Relaxed structures: P63/mmc NbSe2(0001) on P63/mmc Re(0001)

4 cells of NbSe2(0001) on 7 of Re(0001), with [2-1-10] along [5-4-10]; the film is strained by +5.0% and +5.0% in the plane and −2.5% along its normal. The learned potential PET-MAD placed the film on the substrate, for up to three pairs of terminations. DFT then relaxed up to 6 Å on each side of the interface, with the rest of the substrate held and the rest of the film rigid, and the same atoms of each slab alone.

The interface (8 Nb, 42 Re and 16 Se atoms), relaxed in r2SCAN+rVV10:
66
Lattice="-1.3755 7.1473 0 -5.502 -4.7649 0 0 0 35.84" pbc="T T F"
Re -5.502 -3.176 6.604
Re -4.127 -0.793 6.604
Re -1.376 -0.793 6.604
Re -5.502 1.589 6.604
Re -2.751 1.589 6.604
Re -4.127 3.972 6.604
Re -1.376 3.972 6.604
Re -5.502 -1.588 8.723
Re -2.751 -1.588 8.723
Re -4.127 0.795 8.723
Re -1.375 0.795 8.723
Re -5.502 3.177 8.723
Re -2.751 3.177 8.723
Re -1.375 5.56 8.723
Re -5.502 -3.177 10.984
Re -4.127 -0.794 10.984
Re -1.375 -0.794 10.984
Re -5.502 1.588 10.984
Re -2.751 1.588 10.984
Re -4.127 3.971 10.984
Re -1.375 3.971 10.984
Re -5.497 -1.591 13.137
Re -2.756 -1.589 13.136
Re -4.129 0.783 13.136
Re -1.374 0.79 13.133
Re -5.501 3.169 13.133
Re -2.752 3.171 13.139
Re -1.378 5.555 13.134
Re -5.511 -3.183 15.45
Re -5.495 1.596 15.449
Re -2.757 1.568 15.444
Re -4.135 3.982 15.446
Re -1.357 3.969 15.444
Re -4.125 -0.797 15.518
Re -1.366 -0.806 15.45
Re -1.367 0.829 17.54
Re -5.473 3.145 17.541
Re -2.749 3.174 17.463
Re -1.413 5.544 17.54
Re -5.517 -1.61 17.594
Re -2.727 -1.598 17.597
Re -4.134 0.814 17.595
Se -4.135 -0.8 19.802
Se -1.388 1.481 19.995
Se -4.905 2.828 19.996
Se -1.985 5.2 19.992
Nb -2.742 -2.347 21.522
Nb -6.172 -1.23 21.524
Nb -3.49 1.179 21.524
Nb -1.383 7.139 21.652
Se -4.136 -0.802 23.084
Se -1.428 1.597 23.133
Se -4.785 2.803 23.133
Se -2.066 5.106 23.134
Se -4.82 -2.797 26.111
Se -2.069 -0.415 26.111
Se -5.508 0.776 26.111
Se -2.757 3.159 26.111
Nb -3.442 1.171 27.695
Nb -0.692 3.554 27.695
Nb -4.13 4.745 27.695
Nb -1.379 7.127 27.695
Se -4.821 -2.803 29.3
Se -2.07 -0.42 29.3
Se -5.508 0.771 29.3
Se -2.757 3.154 29.3

The strained slab of P63/mmc NbSe2(0001) alone (8 Nb and 16 Se atoms), relaxed in r2SCAN+rVV10:
24
Lattice="-1.3755 7.1473 0 -5.502 -4.7649 0 0 0 22.4" pbc="T T F"
Se -4.119 -0.791 6.424
Se -1.366 1.579 6.359
Se -4.802 2.754 6.431
Se -2.047 5.151 6.445
Nb -2.768 -2.395 8.038
Nb -0.037 0.061 8.035
Nb -3.357 1.185 8.034
Nb -0.685 3.472 8.036
Se -4.121 -0.786 9.628
Se -4.803 2.752 9.621
Se -2.045 5.153 9.609
Se -1.367 1.579 9.691
Se -4.817 -2.783 12.645
Se -2.066 -0.401 12.645
Se -5.505 0.791 12.645
Se -2.754 3.173 12.645
Nb -3.439 1.185 14.229
Nb -0.689 3.568 14.229
Nb -4.127 4.759 14.229
Nb -1.376 7.141 14.229
Se -4.818 -2.788 15.834
Se -2.067 -0.406 15.834
Se -5.505 0.785 15.834
Se -2.754 3.168 15.834
